Relaxed point defects in Ga3NO3 (Imm2)

Each is one defect in a periodic cell, named by the atoms that it adds and removes. Nearby atoms may have rearranged, and its site needn't be the most stable one. Unless it was free, the lattice is the bulk crystal's, which may come from another functional.

O in place of one Ga atom (Ga35N12O37, charge -1), loosely relaxed in r2SCAN+rVV10:
84
Lattice="-5.8398 0 8.2741 -5.8398 0 -8.2741 -2.9199 -8.8486 -4.137" pbc="T T T"
Ga -7.409 -5.879 -10.373
N -8.798 -7.22 -10.268
Ga -8.71 -7.399 -8.315
O -7.377 -5.871 -8.312
O -7.432 -2.91 -8.284
Ga -5.899 -5.99 -7.138
Ga -5.81 -0.003 -7.049
O -8.836 -7.367 -6.366
O -8.785 -4.298 -6.321
Ga -7.251 -2.971 -6.227
Ga -4.489 -2.976 -6.237
N -5.834 -7.665 -6.096
N -11.64 -7.479 -6.107
N -5.869 -4.397 -6.14
N -5.878 -1.634 -6.131
Ga -8.795 -5.908 -5.259
O -4.519 -0.002 -4.467
Ga -11.663 -7.38 -4.198
Ga -5.887 -4.437 -4.211
O -7.256 -2.997 -4.176
O -4.456 -2.982 -4.175
Ga -5.79 -1.454 -4.178
Ga -5.94 -7.445 -4.146
O -10.299 -5.876 -4.089
O -7.263 -5.923 -4.111
O -4.511 -5.942 -4.147
O -10.306 -2.948 -4.118
O -7.228 -0.002 -4.115
Ga -8.744 -2.947 -2.979
Ga -2.979 -2.864 -3
O -11.664 -7.243 -2.187
O -5.864 -4.555 -2.185
O -5.916 -1.486 -2.229
O -3.742 -0.002 -2.236
O -5.851 -7.239 -2.114
Ga -10.152 -5.898 -2.086
Ga -7.401 -5.909 -2.084
Ga -4.33 -5.882 -2.09
O -11.695 -4.531 -2.149
Ga -10.054 -0.001 -2.101
Ga -7.242 -0.002 -2.064
N -8.774 -4.525 -1.96
N -2.948 -4.457 -2.002
N -8.721 -1.373 -1.971
N -2.914 -1.188 -1.959
N -8.788 -7.27 -1.946
Ga -11.692 -2.972 -1.054
Ga -5.875 -2.945 -1.122
Ga -2.969 -4.416 -0.073
Ga -8.744 -1.472 -0.062
Ga -8.769 -7.372 -0.042
O -10.171 -5.924 0.029
O -7.385 -5.905 0.019
O -4.337 -5.856 -0.039
Ga -8.765 -4.443 -0.043
O -10.156 -2.967 0.039
O -7.379 -2.977 0.048
O -4.343 -2.929 0.027
Ga -3.02 -1.407 -0.008
O -10.137 -0.002 0.015
O -7.351 -0.002 0.014
O -1.504 -0.002 0.038
O -4.248 -0.002 0.279
Ga -5.824 -5.906 1.159
Ga -5.847 -0.002 1.197
O -8.745 -1.61 1.95
O -8.725 -7.466 2.002
O -8.775 -4.323 1.987
O -2.931 -1.613 2.022
Ga -7.233 -2.954 2.052
Ga -4.481 -2.944 2.053
N -5.854 -4.327 2.177
N -5.868 -1.583 2.19
Ga -8.736 -0.002 3.023
Ga -8.772 -5.881 3.083
Ga -2.912 -0.002 3.055
Ga -5.846 -4.411 4.094
Ga -5.849 -1.481 4.095
O -7.236 -5.887 4.177
O -7.251 -2.929 4.166
O -7.224 -0.002 4.216
O -4.456 -0.002 4.187
O -5.806 -1.386 6.139
Ga -7.186 -0.001 6.315

O in place of one Ga atom (Ga35N12O37, charge -3), loosely relaxed in r2SCAN+rVV10:
84
Lattice="-5.8398 0 8.2741 -5.8398 0 -8.2741 -2.9199 -8.8486 -4.137" pbc="T T T"
N -8.64 -7.31 -10.389
Ga -7.353 -5.83 -10.299
O -8 -8.052 -9.299
O -7.212 -5.672 -8.369
Ga -8.76 -4.528 -8.29
O -7.377 -2.946 -8.174
Ga -5.859 -0.049 -7.244
Ga -5.868 -5.891 -7.129
Ga -10.285 -8.762 -6.29
O -8.771 -4.337 -6.261
Ga -13.061 -8.83 -6.227
Ga -7.216 -3.004 -6.172
Ga -4.464 -2.958 -6.169
N -5.874 -1.599 -6.189
O -8.753 -7.569 -6.084
N -5.876 -7.477 -6.124
N -11.709 -7.43 -6.111
N -5.827 -4.36 -6.068
Ga -8.743 -5.949 -5.217
Ga -5.855 -1.121 -4.358
O -13.063 -8.839 -4.172
Ga -5.854 -7.37 -4.192
Ga -11.681 -7.337 -4.199
O -4.362 -3.167 -4.195
O -7.212 -2.937 -4.153
O -10.332 -8.822 -4.097
O -7.207 -8.842 -4.055
O -4.486 -8.836 -4.148
O -7.214 -5.891 -4.067
O -10.292 -5.844 -4.11
Ga -5.808 -4.398 -4.137
O -10.295 -2.895 -4.146
O -7.395 -0.081 -4.091
O -4.434 -5.986 -4.022
O -4.099 -0.696 -3.846
Ga -8.789 -8.815 -2.98
Ga -8.731 -2.902 -3.001
Ga -2.98 -2.919 -2.956
O -11.635 -7.168 -2.213
O -11.661 -4.453 -2.2
O -5.842 -7.269 -2.123
Ga -10.124 -5.859 -2.113
Ga -7.374 -5.866 -2.068
O -5.863 -4.523 -2.135
O -5.878 -1.365 -2.112
Ga -4.337 -0.028 -2.067
Ga -1.6 -0.01 -2.112
N -8.751 -7.24 -1.977
N -8.759 -4.481 -1.98
N -2.953 -4.532 -1.957
N -8.76 -1.343 -1.967
Ga -4.276 -5.99 -1.908
N -2.879 -1.425 -1.838
Ga -11.942 -8.746 -1.09
Ga -11.724 -2.935 -1.052
Ga -5.835 -2.932 -1.079
Ga -8.819 -7.348 -0.054
Ga -8.778 -4.409 -0.056
Ga -8.748 -1.45 -0.059
O -10.192 -8.793 0.022
O -10.15 -5.873 -0.01
O -7.402 -5.885 0.002
O -4.415 -5.771 -0.008
O -10.169 -2.948 0.041
O -7.38 -2.947 0.047
Ga -2.925 -1.489 0.017
O -7.432 -8.82 0.051
O -4.331 -2.945 0.078
Ga -5.854 -5.857 1.154
O -8.793 -1.567 1.939
O -8.787 -7.462 1.996
O -8.757 -4.325 1.964
O -2.949 -1.599 2.001
Ga -7.254 -2.901 2.064
Ga -4.49 -2.939 2.055
N -5.879 -4.286 2.18
N -5.861 -1.541 2.165
Ga -8.788 -5.881 3.092
Ga -2.984 -0.009 3.062
Ga -5.86 -4.367 4.087
O -7.255 -2.898 4.149
Ga -5.9 -1.434 4.079
O -7.229 -5.845 4.167
O -5.852 -1.344 6.128

O in place of one Ga atom (Ga35N12O37, charge -5), loosely relaxed in r2SCAN+rVV10:
84
Lattice="-5.8398 0 8.2741 -5.8398 0 -8.2741 -2.9199 -8.8486 -4.137" pbc="T T T"
Ga -8.779 -8.808 -11.239
N -8.859 -7.245 -10.33
Ga -7.468 -5.998 -10.217
O -7.188 -5.652 -8.365
O -7.281 -2.833 -8.256
Ga -8.907 -4.682 -8.189
Ga -5.839 -5.901 -7.161
O -9.559 -6.15 -7.123
Ga -10.276 -8.799 -6.329
Ga -7.179 -2.897 -6.281
Ga -4.467 -8.837 -6.242
N -5.867 -7.487 -6.169
N -5.793 -4.307 -6.192
O -8.669 -4.099 -6.207
Ga -4.415 -2.95 -6.212
N -11.723 -7.483 -6.108
N -5.778 -1.562 -6.138
O -8.734 -7.953 -5.673
Ga -8.853 -6.044 -5.424
Ga -5.891 -4.426 -4.326
O -4.426 -8.827 -4.198
Ga -11.696 -7.404 -4.182
Ga -5.878 -7.389 -4.247
O -7.299 -5.938 -4.238
O -4.482 -5.916 -4.184
O -4.385 -3.004 -4.207
O -7.225 -2.917 -4.218
Ga -5.827 -1.416 -4.212
O -10.32 -5.924 -4.096
O -10.269 -2.913 -4.111
O -7.284 -0.118 -4.084
O -4.365 -0.14 -4.1
Ga -2.935 -2.976 -2.957
Ga -8.685 -2.937 -3.013
O -5.989 -4.547 -2.487
O -5.886 -7.247 -2.189
Ga -7.408 -5.901 -2.198
O -11.644 -4.51 -2.196
O -5.765 -1.615 -2.185
Ga -4.323 -0.071 -2.161
O -11.701 -7.282 -2.132
Ga -10.147 -5.9 -2.111
Ga -4.337 -5.902 -2.106
Ga -10.122 -0.025 -2.084
N -8.772 -7.285 -2.027
N -8.767 -4.517 -1.999
N -8.711 -1.378 -1.972
N -2.879 -1.378 -1.996
N -2.942 -4.521 -1.913
Ga -5.785 -8.81 -1.091
Ga -5.699 -3.258 -1.057
Ga -11.656 -2.972 -1.085
O -5.07 -5.079 -0.451
Ga -8.728 -7.374 -0.098
Ga -8.706 -4.479 -0.065
Ga -8.708 -1.506 -0.073
Ga -2.862 -1.485 -0.074
O -7.361 -8.844 0.027
O -7.428 -5.957 0.009
O -10.129 -5.921 -0.034
O -10.094 -2.977 0.021
O -7.323 -3.017 0.034
O -10.156 -0.041 -0.008
O -4.214 -2.836 0.107
O -4.17 -0.047 0.125
O -7.489 -0.049 0.176
Ga -5.813 -0.005 1.072
Ga -5.66 -5.876 1.155
O -8.773 -7.507 1.971
O -8.722 -4.36 1.971
Ga -7.164 -2.968 2.036
O -8.722 -1.647 1.98
O -2.856 -1.5 1.992
Ga -4.391 -2.908 2.068
N -5.802 -4.304 2.211
N -5.817 -1.559 2.157
Ga -8.743 -5.936 3.071
Ga -8.773 -0.04 3.054
Ga -5.836 -4.429 4.102
Ga -5.82 -1.483 4.069
O -7.226 -5.899 4.188
O -7.221 -2.938 4.153
O -7.197 0 4.151
O -5.803 -1.371 6.094

O in place of one Ga atom (Ga35N12O37, charge -2, atomic moments summing to 0.8 μB), loosely relaxed in r2SCAN+rVV10:
84
Lattice="-5.8398 0 8.2741 -5.8398 0 -8.2741 -2.9199 -8.8486 -4.137" pbc="T T T"
N -9.222 -7.526 -10.439
Ga -7.224 -5.765 -10.168
O -7.983 -7.493 -9.957
O -7.19 -5.645 -8.268
Ga -8.774 -4.559 -8.25
O -7.388 -2.919 -8.214
Ga -5.942 -0.236 -7.285
Ga -5.811 -5.89 -7.087
Ga -7.275 -8.792 -6.285
Ga -10.286 -8.745 -6.31
Ga -13.06 -8.825 -6.209
O -8.771 -4.322 -6.248
Ga -7.221 -2.994 -6.202
Ga -4.447 -2.968 -6.169
O -8.771 -7.541 -6.078
N -5.844 -7.469 -6.103
N -11.716 -7.43 -6.069
N -5.817 -4.339 -6.064
N -5.838 -1.632 -6.118
Ga -8.754 -5.939 -5.204
Ga -11.675 -7.365 -4.151
Ga -5.868 -7.384 -4.186
Ga -5.838 -4.403 -4.158
Ga -5.857 -1.356 -4.216
O -10.327 -8.841 -4.085
O -10.29 -5.857 -4.075
O -7.226 -5.88 -4.069
O -4.466 -5.913 -4.056
O -4.453 -2.99 -4.124
O -10.284 -2.919 -4.125
O -7.228 -2.949 -4.136
O -7.317 -0.094 -4.098
O -4.341 -0.203 -4.037
Ga -8.768 -8.829 -2.976
Ga -2.954 -2.985 -2.951
Ga -8.738 -2.909 -2.969
O -5.908 -7.272 -2.163
O -11.616 -4.459 -2.163
O -11.54 -7.214 -2.148
Ga -10.08 -5.881 -2.087
Ga -7.371 -5.89 -2.066
O -5.851 -4.51 -2.143
O -5.874 -1.377 -2.149
Ga -1.608 -0.033 -2.117
N -8.732 -7.263 -1.957
Ga -4.364 -5.879 -1.951
N -8.734 -4.492 -1.955
N -2.974 -1.409 -1.967
N -8.755 -1.337 -1.955
N -2.909 -4.592 -1.941
Ga -11.745 -8.816 -1.085
Ga -5.842 -2.921 -1.074
Ga -11.693 -2.934 -1.034
Ga -8.74 -1.451 -0.051
Ga -2.983 -1.502 -0.073
O -1.602 -0.059 -0.092
O -10.149 -8.836 0.041
Ga -8.765 -7.361 -0.037
O -10.113 -5.882 0.02
O -7.384 -5.887 0.019
O -4.422 -5.783 -0.021
Ga -8.753 -4.423 -0.03
O -10.185 -0.002 0.009
O -4.313 -0.015 0.029
O -7.392 -8.836 0.061
O -4.325 -2.966 0.062
O -10.145 -2.944 0.063
O -7.371 -2.948 0.065
Ga -5.837 -5.874 1.167
O -8.775 -7.476 2.01
O -8.747 -4.325 2.017
O -8.762 -1.583 1.974
O -2.929 -1.594 1.974
Ga -7.223 -2.927 2.079
Ga -4.465 -2.941 2.068
N -5.858 -4.307 2.201
N -5.843 -1.558 2.18
Ga -8.761 -5.912 3.124
Ga -2.913 -0.003 3.059
Ga -5.839 -4.404 4.102
Ga -5.845 -1.465 4.098
O -7.24 -2.944 4.166
O -7.238 -5.904 4.278
O -5.851 -1.359 6.138

O in place of one Ga atom (Ga35N12O37, charge -4, atomic moments summing to 0.7 μB), loosely relaxed in r2SCAN+rVV10:
84
Lattice="-5.8398 0 8.2741 -5.8398 0 -8.2741 -2.9199 -8.8486 -4.137" pbc="T T T"
N -8.831 -7.246 -10.353
Ga -7.388 -5.921 -10.201
O -7.206 -5.676 -8.346
O -7.284 -2.846 -8.255
Ga -8.912 -4.673 -8.169
Ga -5.831 -5.907 -7.157
Ga -5.846 -0.032 -7.154
O -9.569 -6.157 -7.136
Ga -10.274 -8.783 -6.349
Ga -7.185 -2.905 -6.274
Ga -4.466 -8.841 -6.247
N -5.858 -7.488 -6.161
N -5.784 -4.311 -6.186
O -8.672 -4.111 -6.198
Ga -4.408 -2.951 -6.212
N -11.727 -7.479 -6.106
N -5.781 -1.565 -6.128
O -8.733 -7.948 -5.67
Ga -8.856 -6.045 -5.429
Ga -5.894 -4.427 -4.325
O -4.413 -8.828 -4.191
Ga -11.689 -7.405 -4.183
Ga -5.881 -7.388 -4.242
O -7.289 -5.937 -4.233
O -4.389 -3.004 -4.203
O -7.222 -2.91 -4.218
Ga -5.826 -1.425 -4.198
O -4.44 -5.951 -4.14
O -10.327 -5.923 -4.095
O -10.277 -2.919 -4.108
O -7.257 -0.067 -4.125
O -4.385 -0.111 -4.118
Ga -2.935 -2.981 -2.96
Ga -8.689 -2.937 -3.017
O -5.982 -4.541 -2.486
O -5.859 -7.24 -2.175
Ga -7.415 -5.901 -2.196
O -11.657 -4.515 -2.187
O -5.766 -1.603 -2.187
Ga -4.321 -0.062 -2.166
O -11.714 -7.274 -2.125
Ga -10.135 -5.906 -2.116
Ga -4.398 -5.846 -2.081
Ga -10.119 -0.022 -2.096
N -8.767 -7.29 -2.029
N -8.769 -4.515 -2.003
N -8.702 -1.368 -1.988
N -2.883 -1.382 -1.997
N -2.945 -4.551 -1.919
Ga -5.806 -8.825 -1.088
Ga -5.709 -3.235 -1.052
Ga -11.65 -2.958 -1.083
O -5.083 -5.062 -0.444
Ga -8.732 -7.374 -0.101
Ga -8.709 -4.479 -0.071
Ga -8.691 -1.508 -0.086
Ga -2.867 -1.488 -0.072
O -7.431 -5.957 0.004
O -10.135 -5.92 -0.039
O -10.091 -2.967 0.02
O -7.325 -3.015 0.032
O -10.161 -0.038 -0.013
O -4.208 -2.846 0.105
O -4.163 -0.046 0.133
O -7.493 -0.045 0.182
Ga -5.813 -0.01 1.07
Ga -5.675 -5.878 1.155
O -8.773 -7.508 1.964
O -8.724 -4.36 1.967
Ga -7.168 -2.967 2.036
O -8.726 -1.648 1.979
O -2.856 -1.512 1.992
Ga -4.399 -2.916 2.073
N -5.816 -4.313 2.215
N -5.818 -1.565 2.155
Ga -8.738 -5.933 3.046
Ga -8.768 -0.045 3.054
Ga -5.836 -4.429 4.103
Ga -5.824 -1.487 4.067
O -7.198 -0.004 4.15
O -7.256 -5.931 4.221
O -7.224 -2.949 4.16
O -4.447 0.001 4.162
O -5.804 -1.368 6.095

N in place of one O atom (Ga36N13O35, charge -1), loosely relaxed in r2SCAN+rVV10:
84
Lattice="-5.8398 0 8.2741 -5.8398 0 -8.2741 -2.9199 -8.8486 -4.137" pbc="T T T"
Ga -8.763 -8.844 -11.226
Ga -7.389 -5.897 -10.345
N -8.762 -7.275 -10.204
Ga -8.762 -7.368 -8.267
O -7.341 -5.862 -8.302
O -7.373 -2.94 -8.242
Ga -5.836 -5.901 -7.122
N -8.76 -7.54 -6.324
O -8.762 -4.309 -6.3
Ga -10.268 -8.79 -6.225
Ga -7.252 -8.79 -6.227
Ga -7.226 -2.959 -6.224
Ga -4.467 -2.953 -6.226
N -11.722 -7.46 -6.105
N -5.799 -7.461 -6.109
N -5.838 -4.329 -6.118
N -5.845 -1.586 -6.113
Ga -8.762 -5.976 -5.267
Ga -11.682 -7.377 -4.193
Ga -5.839 -7.379 -4.196
Ga -5.843 -4.428 -4.2
O -7.235 -2.968 -4.153
O -4.444 -2.97 -4.155
Ga -5.841 -1.485 -4.188
O -10.3 -5.888 -4.09
O -7.223 -5.896 -4.096
O -4.44 -5.903 -4.087
O -10.289 -2.941 -4.136
O -7.261 -0.042 -4.132
O -4.419 -0.045 -4.135
Ga -8.757 -8.848 -2.981
Ga -8.748 -2.935 -2.98
Ga -2.933 -2.934 -2.974
O -11.68 -7.262 -2.161
O -5.843 -7.269 -2.164
O -11.679 -4.523 -2.163
O -5.843 -4.548 -2.169
O -5.841 -1.446 -2.184
Ga -10.137 -5.894 -2.097
Ga -7.387 -5.898 -2.103
Ga -4.299 -5.901 -2.072
Ga -10.134 0.001 -2.086
Ga -1.549 0 -2.09
N -8.762 -7.273 -1.975
N -8.76 -4.515 -1.978
N -2.923 -4.513 -1.974
N -8.737 -1.354 -1.976
N -2.944 -1.352 -1.975
Ga -5.838 -2.968 -1.092
Ga -11.681 -2.948 -1.082
Ga -8.758 -7.365 -0.059
Ga -8.756 -4.432 -0.062
Ga -2.923 -4.432 -0.051
Ga -8.749 -1.463 -0.064
Ga -2.929 -1.462 -0.06
O -10.144 -5.896 -0.012
O -7.371 -5.897 -0.009
O -4.343 -5.865 -0.025
O -7.368 -2.96 0.041
O -4.313 -2.95 0.039
O -10.146 -2.948 0.033
O -10.158 -0.004 0.011
O -7.391 -0.004 0.037
O -4.29 -0.003 0.033
O -1.522 -0.001 0.005
Ga -5.842 -5.897 1.159
O -8.759 -7.483 1.968
O -8.76 -4.326 1.97
Ga -7.219 -2.951 2.049
Ga -4.459 -2.959 2.047
O -8.756 -1.601 1.967
O -2.926 -1.594 1.968
N -5.846 -4.324 2.169
N -5.838 -1.577 2.161
Ga -8.752 -0.009 3.039
Ga -2.927 -0.01 3.04
Ga -8.759 -5.907 3.054
Ga -5.837 -4.418 4.085
O -7.233 -2.943 4.139
Ga -5.838 -1.48 4.076
O -7.239 -5.895 4.191
O -7.221 -0.003 4.168
O -4.457 -0.001 4.172
O -5.84 -1.365 6.112

N in place of one Ga atom (Ga35N13O36, charge +2), loosely relaxed in r2SCAN+rVV10:
84
Lattice="-5.8398 0 8.2741 -5.8398 0 -8.2741 -2.9199 -8.8486 -4.137" pbc="T T T"
Ga -7.409 -5.887 -10.351
N -8.763 -7.281 -10.172
O -7.432 -5.845 -8.311
O -7.455 -2.835 -8.304
Ga -8.879 -7.282 -8.235
Ga -5.916 -5.871 -7.233
Ga -5.806 -0.002 -7.055
N -5.969 -7.716 -6.354
O -8.814 -7.387 -6.337
O -8.792 -4.279 -6.333
Ga -4.489 -2.966 -6.214
Ga -7.257 -2.946 -6.221
N -11.637 -7.472 -6.096
N -5.887 -4.369 -6.147
N -5.843 -1.572 -6.034
Ga -8.82 -5.889 -5.256
Ga -11.682 -7.375 -4.192
O -7.243 -5.976 -4.15
O -4.536 -6.018 -4.166
Ga -5.908 -4.477 -4.219
O -7.296 -3.029 -4.167
O -4.513 -3.008 -4.174
Ga -5.951 -7.448 -4.106
O -10.312 -5.881 -4.079
O -10.311 -2.955 -4.113
Ga -5.959 -1.57 -4.097
O -7.203 -0.002 -4.067
O -4.137 -0.002 -3.893
Ga -2.997 -2.982 -3.096
Ga -8.781 -2.96 -2.951
N -3.473 -0.002 -2.686
O -11.678 -7.267 -2.15
O -5.872 -4.573 -2.196
O -5.893 -1.466 -2.2
N -3.046 -1.135 -2.218
O -5.845 -7.277 -2.119
Ga -10.143 -5.9 -2.094
Ga -7.4 -5.901 -2.067
Ga -4.338 -5.906 -2.084
O -11.708 -4.545 -2.133
Ga -10.028 -0.002 -2.1
N -8.776 -7.286 -1.96
N -2.967 -4.484 -2.009
N -8.717 -1.381 -1.96
Ga -7.253 -0.002 -2.005
N -8.779 -4.534 -1.949
Ga -11.685 -2.984 -1.055
Ga -5.9 -2.963 -1.118
Ga -2.988 -4.376 -0.081
Ga -8.761 -1.478 -0.055
Ga -8.719 -7.363 -0.048
O -10.173 -5.942 0.024
O -7.39 -5.898 0.025
O -4.376 -5.824 -0.03
Ga -8.772 -4.435 -0.032
O -4.323 -2.878 -0.013
Ga -3.031 -1.405 0.033
O -10.169 -0.002 0.007
O -7.374 -0.002 0.039
O -1.56 -0.003 -0.038
O -10.172 -2.956 0.068
O -7.391 -2.971 0.059
O -4.267 -0.002 0.077
Ga -5.861 -5.893 1.187
Ga -5.817 -0.002 1.153
O -8.744 -7.452 2.009
O -8.788 -4.308 2.004
Ga -7.222 -2.952 2.044
O -8.758 -1.587 1.987
O -2.924 -1.576 2.019
Ga -4.481 -2.951 2.069
N -5.859 -4.319 2.188
N -5.856 -1.566 2.178
Ga -8.505 -0.003 2.941
Ga -8.767 -5.87 3.081
Ga -2.899 -0.002 3.103
Ga -5.853 -4.417 4.105
Ga -5.799 -1.49 4.089
O -7.253 -5.897 4.205
O -7.254 -2.91 4.162
O -4.438 -0.002 4.208
O -7.149 -0.002 4.271
O -5.825 -1.402 6.146
Ga -7.09 -0.003 6.35

N in place of one Ga atom (Ga35N13O36, charge -2), loosely relaxed in r2SCAN+rVV10:
84
Lattice="-5.8398 0 8.2741 -5.8398 0 -8.2741 -2.9199 -8.8486 -4.137" pbc="T T T"
N -8.8 -7.451 -10.164
Ga -7.345 -5.84 -10.235
N -8.779 -7.874 -8.967
O -7.219 -5.712 -8.343
Ga -8.765 -4.543 -8.273
O -7.389 -2.943 -8.204
Ga -5.854 -0.096 -7.267
Ga -5.84 -5.885 -7.123
Ga -10.296 -8.774 -6.309
Ga -7.237 -8.791 -6.298
O -8.784 -4.35 -6.275
Ga -7.222 -2.976 -6.184
Ga -4.457 -2.964 -6.169
N -5.839 -1.601 -6.19
O -8.767 -7.572 -6.059
N -5.83 -7.454 -6.11
N -11.706 -7.439 -6.104
N -5.824 -4.343 -6.082
Ga -8.761 -5.951 -5.205
Ga -5.848 -1.07 -4.374
Ga -11.678 -7.373 -4.189
Ga -5.855 -7.367 -4.192
Ga -5.84 -4.353 -4.164
O -7.255 -2.981 -4.185
O -4.415 -3.014 -4.169
O -10.334 -8.843 -4.071
O -7.2 -8.844 -4.073
O -10.314 -5.883 -4.074
O -7.221 -5.892 -4.078
O -10.295 -2.928 -4.139
O -7.587 -0.253 -4.06
O -4.431 -5.949 -4.017
O -4.102 -0.295 -4.05
Ga -8.763 -8.838 -2.994
Ga -8.728 -2.913 -3.006
Ga -2.959 -2.938 -2.971
O -11.658 -4.497 -2.172
O -5.868 -4.491 -2.176
O -5.848 -1.329 -2.237
O -11.721 -7.259 -2.148
O -5.832 -7.257 -2.146
Ga -10.129 -5.876 -2.086
Ga -7.396 -5.88 -2.097
Ga -10.125 -0.002 -2.094
Ga -1.573 -0.012 -2.091
N -8.77 -7.267 -1.975
Ga -4.345 -5.841 -1.969
N -8.761 -4.497 -1.984
N -2.921 -4.535 -1.957
N -8.758 -1.372 -1.944
N -2.932 -1.384 -1.937
Ga -5.833 -2.885 -1.132
Ga -11.702 -2.953 -1.038
O -4.474 -5.696 -0.068
Ga -8.76 -4.422 -0.064
Ga -8.732 -1.475 -0.063
Ga -2.959 -1.497 -0.054
Ga -8.769 -7.351 -0.044
O -10.138 -5.897 -0.012
O -7.395 -5.897 -0.009
O -7.35 -2.962 0.03
O -4.343 -2.93 0.038
O -10.138 -0.004 -0.031
O -1.562 -0.007 -0.032
O -10.093 -8.837 0.05
O -7.446 -8.837 0.053
O -10.149 -2.969 0.058
Ga -5.85 -5.876 1.143
O -8.737 -1.618 1.936
O -2.955 -1.618 1.949
O -8.767 -7.474 2.003
O -8.747 -4.342 1.981
Ga -7.218 -2.951 2.049
Ga -4.484 -2.96 2.038
N -5.866 -4.329 2.201
N -5.852 -1.563 2.168
Ga -8.659 -0.028 3.012
Ga -3.047 -0.029 3.004
Ga -8.776 -5.905 3.098
Ga -5.856 -4.406 4.107
Ga -5.848 -1.489 4.094
O -7.243 -2.937 4.153
O -7.263 -5.931 4.258
O -5.846 -1.373 6.142

N in place of one Ga atom (Ga35N13O36, charge -4), loosely relaxed in r2SCAN+rVV10:
84
Lattice="-5.8398 0 8.2741 -5.8398 0 -8.2741 -2.9199 -8.8486 -4.137" pbc="T T T"
Ga -7.357 -5.897 -10.37
N -8.745 -7.274 -10.23
Ga -8.729 -7.388 -8.305
O -7.328 -5.89 -8.317
O -7.298 -2.862 -8.339
Ga -5.873 -5.897 -7.106
Ga -5.87 -0.002 -7.1
Ga -10.935 -5.859 -6.499
O -8.759 -3.991 -6.525
O -8.765 -7.72 -6.443
Ga -7.238 -2.952 -6.258
Ga -7.245 -8.822 -6.238
Ga -4.462 -8.832 -6.228
Ga -4.476 -2.979 -6.226
N -11.66 -7.535 -6.066
N -5.826 -7.469 -6.125
N -5.845 -4.326 -6.123
N -5.851 -1.591 -6.125
N -10.12 -5.415 -4.759
O -7.232 -8.818 -4.172
O -4.443 -8.813 -4.162
Ga -5.861 -7.328 -4.201
Ga -5.875 -4.464 -4.2
O -7.233 -2.967 -4.169
O -4.451 -2.974 -4.154
O -10.303 -2.764 -4.183
Ga -5.861 -1.51 -4.198
Ga -11.694 -7.508 -4.144
O -4.357 -5.893 -4.1
O -7.254 -0.06 -4.145
O -4.423 -0.084 -4.147
O -10.091 -6.554 -3.874
O -7.038 -5.905 -3.939
Ga -8.794 -3.011 -3.07
Ga -8.776 -8.786 -3.038
Ga -2.929 -2.938 -2.985
O -11.656 -4.55 -2.194
O -5.856 -1.474 -2.202
O -11.721 -7.342 -2.092
O -5.77 -7.26 -2.113
Ga -10.106 -5.969 -2.064
Ga -7.384 -5.909 -2.073
Ga -4.295 -5.894 -2.055
O -5.789 -4.526 -2.114
Ga -7.352 -0.054 -2.095
Ga -10.108 -0.012 -2.122
N -8.804 -4.531 -2.005
N -2.899 -4.516 -1.978
N -8.776 -1.424 -2.035
N -2.929 -1.347 -2.003
N -8.715 -7.338 -1.891
Ga -11.637 -2.952 -1.152
Ga -5.851 -8.806 -1.076
Ga -5.865 -2.978 -1.079
Ga -8.721 -4.49 -0.074
Ga -2.878 -4.38 -0.07
O -4.332 -2.845 -0.053
Ga -8.785 -1.544 -0.13
Ga -2.922 -1.431 -0.081
Ga -8.679 -7.306 -0.01
O -10.184 -5.908 0.004
O -7.419 -5.875 -0.043
O -10.151 -2.974 0.029
O -7.423 -2.967 -0.009
O -7.386 -0.205 -0.009
O -10.181 -0.063 0.005
O -7.363 -8.826 0.055
O -4.201 -5.889 0.069
O -2.93 -1.438 1.918
O -8.742 -7.484 1.988
O -8.777 -4.317 1.972
N -5.903 -4.183 2.018
Ga -7.233 -2.889 1.995
Ga -4.464 -2.87 1.98
O -8.785 -1.623 1.972
N -5.865 -1.502 2.122
Ga -8.695 -5.887 3.044
Ga -8.74 -0.058 3.071
Ga -5.778 -4.348 3.983
Ga -5.846 -1.42 4.029
O -7.24 -2.921 4.13
O -7.186 -5.927 4.176
O -7.224 -0.001 4.193
O -5.835 -1.341 6.097
